Relaxed structures: Fm-3m Au(111) on Fm-3m ThN(100)

9 cells of Au(111) on 5 of ThN(100), with [1-21] along [001]; the film is strained by +2.5% and −1.4% in the plane and −0.8% along its normal. The learned potential PET-MAD placed the film on the substrate, for up to three pairs of terminations. DFT then relaxed up to 6 Å on each side of the interface, with the rest of the substrate held and the rest of the film rigid, and the same atoms of each slab alone.

The interface (Au45N25Th25), relaxed in r2SCAN+rVV10:
95
Lattice="3.649 3.649 0 -10.947 7.298 0 0 0 35.84" pbc="T T F"
N -1.819 1.828 6.741
Th -3.647 3.646 6.673
Th 0.003 3.646 6.673
N -5.468 5.477 6.741
N -1.819 5.477 6.741
Th -7.295 7.295 6.673
Th -3.647 7.295 6.673
N -9.117 9.126 6.741
N -5.468 9.126 6.741
Th -7.295 10.944 6.673
N -3.646 3.65 9.051
N 0.003 3.65 9.051
N -10.944 7.298 9.051
N -7.295 7.298 9.051
N -3.646 7.298 9.051
Th -1.822 1.822 9.192
Th -5.471 5.471 9.192
Th -1.822 5.471 9.192
Th -9.12 9.12 9.192
Th -5.471 9.12 9.192
Th 0 0 11.696
N -1.825 1.825 11.696
N 1.825 1.825 11.696
Th -3.649 3.649 11.696
Th 0 3.649 11.696
N -5.473 5.473 11.696
N -1.824 5.473 11.696
Th -7.298 7.298 11.696
Th -3.649 7.298 11.696
N -5.474 9.123 11.696
Th -1.822 1.823 14.266
Th 1.825 1.824 14.272
Th -5.474 5.476 14.259
Th -1.825 5.471 14.258
Th -5.476 9.123 14.267
N 0.001 0 14.483
N -3.652 3.646 14.465
N 0.004 3.652 14.478
N -7.3 7.298 14.479
N -3.645 7.303 14.469
N 1.822 1.822 16.572
N -1.825 1.853 16.566
N -5.448 5.486 16.56
N -1.849 5.459 16.56
N -5.468 9.114 16.569
Th -3.659 3.644 17.029
Th -0.001 3.661 17.042
Th -7.298 7.288 17.048
Th -3.634 7.303 17.029
Th -10.944 7.298 17.056
Au -0.654 2.275 19.732
Au 2.026 3.265 19.7
Au -5.476 3.679 19.688
Au 0.188 5.4 19.693
Au -7.513 5.584 19.698
Au -9.329 7.755 19.701
Au -6.672 8.757 19.724
Au -2.533 4.548 19.763
Au -4.806 6.467 19.755
Au -0.24 0.793 22.159
Au -2.262 2.851 22.162
Au 0.527 3.662 22.164
Au -4.3 4.883 22.154
Au -1.451 5.718 22.183
Au -9.141 6.107 22.178
Au -6.354 6.926 22.154
Au -3.502 7.699 22.169
Au -8.359 8.966 22.168
Au 0.939 2.015 24.512
Au -3.926 3.232 24.512
Au -1.088 4.043 24.512
Au 1.75 4.853 24.512
Au -5.954 5.259 24.512
Au -3.116 6.07 24.512
Au -7.981 7.286 24.512
Au -5.143 8.097 24.512
Au -7.17 10.124 24.512
Au -0.69 2.41 26.862
Au 2.148 3.221 26.862
Au -2.717 4.438 26.862
Au 0.121 5.248 26.862
Au -7.582 5.654 26.862
Au -4.744 6.465 26.862
Au -1.906 7.276 26.862
Au -9.61 7.681 26.862
Au -6.772 8.492 26.862
Au -0.29 0.785 29.268
Au -2.317 2.812 29.268
Au 0.521 3.623 29.268
Au -4.344 4.839 29.268
Au -1.506 5.65 29.268
Au -6.371 6.867 29.268
Au -3.533 7.678 29.268
Au -8.399 8.894 29.268
Au -5.56 9.705 29.268

The strained slab of Fm-3m Au(111) alone (Au45), relaxed in r2SCAN+rVV10:
45
Lattice="3.649 3.649 0 -10.947 7.298 0 0 0 23.04" pbc="T T F"
Au -0.6 2.467 6.845
Au 2.239 3.278 6.845
Au -5.464 3.684 6.845
Au -2.626 4.495 6.845
Au 0.212 5.306 6.845
Au -7.492 5.712 6.845
Au -4.653 6.522 6.845
Au -9.519 7.739 6.845
Au -6.68 8.55 6.845
Au -0.222 0.842 9.2
Au -2.249 2.869 9.2
Au 0.59 3.679 9.2
Au -4.276 4.896 9.2
Au -1.438 5.707 9.2
Au -9.141 6.113 9.2
Au -6.303 6.924 9.2
Au -3.465 7.734 9.2
Au -8.33 8.95 9.2
Au 0.971 2.051 11.524
Au -3.895 3.268 11.524
Au -1.057 4.078 11.524
Au 1.781 4.889 11.524
Au -5.922 5.295 11.524
Au -3.084 6.106 11.524
Au -7.949 7.322 11.524
Au -5.111 8.133 11.524
Au -7.138 10.16 11.524
Au -0.658 2.446 13.874
Au 2.18 3.257 13.874
Au -2.685 4.473 13.874
Au 0.153 5.284 13.874
Au -7.551 5.69 13.874
Au -4.713 6.501 13.874
Au -1.875 7.312 13.874
Au -9.578 7.717 13.874
Au -6.74 8.528 13.874
Au -0.258 0.821 16.28
Au -2.285 2.848 16.28
Au 0.553 3.659 16.28
Au -4.312 4.875 16.28
Au -1.474 5.686 16.28
Au -6.34 6.902 16.28
Au -3.501 7.713 16.28
Au -8.367 8.93 16.28
Au -5.529 9.741 16.28
